Relaxed surfaces of ZrGaGe (Cmcm)

Miller indices refer to the conventional cell with roughly a = 3.9 Å, b = 14.9 Å, c = 3.8 Å. A slab's termination, or an adsorbate's site, needn't be the most stable one. Unless it was free, the lattice is the bulk crystal's, which may come from another functional.

A (131) slab (8 Ga, 8 Ge and 8 Zr atoms), relaxed in r2SCAN:
24
Lattice="5.4124 0 0 1.3154 8.4809 0 0 0 22.3751" pbc="T T F"
Ge 3.49 6.539 7.355
Ge 2.164 4.317 7.511
Ga 0.925 0.732 7.701
Zr 4.831 3.809 7.673
Ga 3.736 1.051 7.786
Zr 6.165 6.756 7.848
Zr 2.075 2.347 9.762
Ge 6.133 5.095 9.987
Ga 4.693 8.105 9.966
Ge 4.79 2.713 10.105
Zr 3.394 5.513 10.066
Ga 2.004 8.183 10.065
Zr 4.85 1.087 12.309
Ge 3.455 3.887 12.27
Ga 2.143 6.898 12.31
Ge 2.112 1.506 12.388
Ga 4.866 6.976 12.409
Zr 0.757 4.253 12.614
Zr 3.394 8.325 14.528
Ga 4.508 5.549 14.589
Zr 3.413 2.792 14.702
Ga 1.907 5.869 14.675
Ge 0.668 2.283 14.864
Ge 4.754 0.061 15.02

A (131) slab with O added as an adsorbate (16 Ga, 16 Ge, 1 O and 16 Zr atoms), relaxed in r2SCAN with the first 24 atoms held:
49
Lattice="-4.097 8.4809 0 -10.8248 0 0 0 0 22.3751" pbc="T T F"
Ge -12.747 6.539 6.105
Ge -7.334 6.539 6.105
Ge -8.661 4.317 6.261
Ge -3.248 4.317 6.261
Zr -11.406 3.809 6.423
Zr -5.993 3.809 6.423
Ga -9.9 0.732 6.451
Ga -4.488 0.732 6.451
Ga -7.089 1.051 6.536
Ga -1.676 1.051 6.536
Zr -10.072 6.756 6.598
Zr -4.66 6.756 6.598
Zr -8.75 2.347 8.512
Zr -3.338 2.347 8.512
Ge -10.104 5.095 8.737
Ge -4.692 5.095 8.737
Ga -11.544 8.105 8.716
Ga -6.131 8.105 8.716
Zr -12.843 5.513 8.816
Zr -7.43 5.513 8.816
Ga -14.233 8.183 8.815
Ga -8.82 8.183 8.815
Ge -11.448 2.713 8.855
Ge -6.035 2.713 8.855
Zr -0.591 1.078 11.032
Ge -7.341 3.822 11.005
Ge -1.952 3.883 10.979
Ga -11.456 6.912 11.042
Zr -5.991 1.035 11.088
Ga -14.106 6.913 11.095
Ga -8.641 6.851 11.076
Ga -5.977 6.977 11.089
Ge -8.721 1.504 11.215
Ge -3.317 1.555 11.176
Zr -10.058 4.298 11.316
Zr -4.64 4.271 11.388
Ge -10.026 7.527 13.327
Zr -7.369 8.279 13.259
Ge -4.633 2.202 13.379
Ge -10.175 2.358 13.368
Zr -1.95 2.845 13.445
Ga -11.691 5.52 13.42
Ga -5.996 5.779 13.41
Ga -8.486 5.441 13.54
Ga -3.354 5.794 13.465
Zr -12.736 8.421 13.481
Zr -7.37 2.771 13.591
Ge -0.62 0.015 13.762
O -7.612 1.152 14.692

A (131) slab with O added as an adsorbate (16 Ga, 16 Ge, 1 O and 16 Zr atoms), relaxed in r2SCAN with the first 24 atoms held:
49
Lattice="-4.097 8.4809 0 -10.8248 0 0 0 0 22.3751" pbc="T T F"
Ge -12.747 6.539 6.105
Ge -7.334 6.539 6.105
Ge -8.661 4.317 6.261
Ge -3.248 4.317 6.261
Zr -11.406 3.809 6.423
Zr -5.993 3.809 6.423
Ga -9.9 0.732 6.451
Ga -4.488 0.732 6.451
Ga -7.089 1.051 6.536
Ga -1.676 1.051 6.536
Zr -10.072 6.756 6.598
Zr -4.66 6.756 6.598
Zr -8.75 2.347 8.512
Zr -3.338 2.347 8.512
Ge -10.104 5.095 8.737
Ge -4.692 5.095 8.737
Ga -11.544 8.105 8.716
Ga -6.131 8.105 8.716
Zr -12.843 5.513 8.816
Zr -7.43 5.513 8.816
Ga -14.233 8.183 8.815
Ga -8.82 8.183 8.815
Ge -11.448 2.713 8.855
Ge -6.035 2.713 8.855
Ge -1.963 3.889 11.005
Ga -8.623 6.916 11.014
Zr -5.991 1.058 11.059
Zr -0.549 1.08 11.067
Ge -3.303 1.523 11.119
Ge -7.369 3.984 11.125
Ga -14.137 6.884 11.073
Ga -11.426 6.957 11.103
Ge -8.704 1.561 11.183
Ga -5.988 6.949 11.155
Zr -10.079 4.281 11.344
Zr -4.662 4.25 11.333
Ga -11.804 5.502 13.344
Zr -12.816 8.29 13.267
Zr -7.402 8.407 13.253
Zr -1.922 2.807 13.444
Ga -3.523 5.818 13.442
Ga -9.339 6.357 13.396
Ge -10.063 2.298 13.549
Ge -4.654 2.349 13.533
Zr -7.337 2.965 13.626
Ga -6.301 5.892 13.704
Ge -0.614 0.134 13.8
Ge -6.072 0.318 13.868
O -7 4.483 14.72

A (131) slab (16 Ga, 16 Ge and 16 Zr atoms), relaxed in r2SCAN with the first 24 atoms held:
48
Lattice="-4.097 8.4809 0 -10.8248 0 0 0 0 22.3751" pbc="T T F"
Ge -12.747 6.539 6.105
Ge -7.334 6.539 6.105
Ge -8.661 4.317 6.261
Ge -3.248 4.317 6.261
Zr -11.406 3.809 6.423
Zr -5.993 3.809 6.423
Ga -9.9 0.732 6.451
Ga -4.488 0.732 6.451
Ga -7.089 1.051 6.536
Ga -1.676 1.051 6.536
Zr -10.072 6.756 6.598
Zr -4.66 6.756 6.598
Zr -8.75 2.347 8.512
Zr -3.338 2.347 8.512
Ge -10.104 5.095 8.737
Ge -4.692 5.095 8.737
Ga -11.544 8.105 8.716
Ga -6.131 8.105 8.716
Zr -12.843 5.513 8.816
Zr -7.43 5.513 8.816
Ga -14.233 8.183 8.815
Ga -8.82 8.183 8.815
Ge -11.448 2.713 8.855
Ge -6.035 2.713 8.855
Ge -7.367 3.875 11.012
Ge -1.954 3.879 11.013
Zr -5.974 1.085 11.058
Zr -0.562 1.085 11.056
Ge -8.713 1.502 11.136
Ge -3.3 1.503 11.137
Ga -14.093 6.903 11.052
Ga -8.679 6.902 11.051
Ga -11.369 6.974 11.148
Ga -5.957 6.974 11.151
Zr -10.064 4.253 11.364
Zr -4.651 4.251 11.365
Ga -11.721 5.548 13.325
Ga -6.31 5.545 13.326
Zr -12.837 8.316 13.271
Zr -7.424 8.316 13.27
Zr -7.396 2.776 13.442
Zr -1.985 2.781 13.442
Ga -8.918 5.872 13.411
Ga -3.504 5.868 13.41
Ge -10.14 2.273 13.602
Ge -4.73 2.268 13.605
Ge -6.069 0.049 13.767
Ge -0.655 0.057 13.768
